Relaxed point defects in Zr4AlN2 (Cmcm)

Each is one defect in a periodic cell, named by the atoms that it adds and removes. Nearby atoms may have rearranged, and its site needn't be the most stable one. Unless it was free, the lattice is the bulk crystal's, which may come from another functional.

One interstitial Be atom (Al10BeN20Zr40), relaxed in r2SCAN with the lattice free:
71
Lattice="8.4329 -5.6158 -0.0469 16.8659 0 0 0 0.0966 11.8111" pbc="T T T"
N 18.556 -1.551 0.491
N 5.091 -1.52 0.674
N 8.439 -1.497 0.698
N 11.807 -1.497 0.698
N 15.155 -1.52 0.674
Zr 16.835 -2.983 1.116
Zr 20.277 -2.983 1.116
Zr 6.776 -2.961 1.205
Zr 13.47 -2.961 1.205
Zr 10.123 -2.93 1.175
Zr 18.556 -1.163 2.628
Al 8.513 -4.426 2.932
Al 11.734 -4.426 2.932
Al 15.198 -4.342 2.941
Al 18.556 -4.286 2.914
Al 21.914 -4.342 2.941
Zr 5.084 -0.913 2.884
Zr 8.459 -0.886 2.915
Zr 11.787 -0.886 2.915
Zr 15.162 -0.913 2.884
Be 10.123 -5.359 4.366
Zr 6.766 -2.887 4.63
Zr 13.481 -2.887 4.63
Zr 16.858 -2.841 4.65
Zr 20.254 -2.841 4.65
Zr 10.123 -2.844 4.713
N 18.556 -1.282 5.09
N 5.083 -1.414 5.154
N 8.426 -1.415 5.173
N 11.82 -1.415 5.173
N 15.163 -1.414 5.154
Zr 15.208 -5.541 5.83
Zr 18.556 -5.509 5.843
Zr 21.904 -5.541 5.83
Zr 11.918 -5.511 5.991
Zr 25.194 -5.511 5.991
N 6.734 -4.012 6.598
N 13.513 -4.012 6.598
N 16.865 -4.019 6.564
N 20.247 -4.019 6.564
N 10.123 -3.935 6.712
Zr 5.075 -2.592 7.098
Zr 15.172 -2.592 7.097
Zr 18.556 -2.564 7.069
Zr 8.428 -2.54 7.137
Zr 11.818 -2.54 7.137
Zr 10.123 -4.591 8.824
Zr 13.493 -4.581 8.834
Zr 16.854 -4.597 8.784
Zr 20.258 -4.597 8.784
Zr 23.619 -4.581 8.834
Al 3.397 -1.145 8.817
Al 6.732 -1.134 8.846
Al 13.515 -1.134 8.846
Al 16.849 -1.145 8.817
Al 10.123 -1.111 8.865
Zr 5.087 -2.603 10.546
Zr 15.159 -2.603 10.546
Zr 18.556 -2.627 10.48
Zr 8.445 -2.582 10.556
Zr 11.802 -2.582 10.556
N 10.123 -4.031 11.049
N 16.87 -4.048 10.996
N 20.243 -4.048 10.996
N 6.761 -4.032 11.054
N 13.485 -4.032 11.054
Zr 3.378 0.079 11.76
Zr 6.745 0.075 11.792
Zr 10.123 0.077 11.763
Zr 13.502 0.075 11.792
Zr 16.868 0.079 11.76
